Relaxed crystal structures

Ca3Ir (Pnma), relaxed in r2SCAN:
{"group": "Pnma", "cell": {"a": 7.757, "b": 9.252, "c": 6.412}, "sites": [["Ca", "4c", 0.0426, 0.25, 0.1384], ["Ca", "8d", 0.166, 0.0667, 0.6573], ["Ir", "4c", 0.3733, 0.25, 0.9564]]}
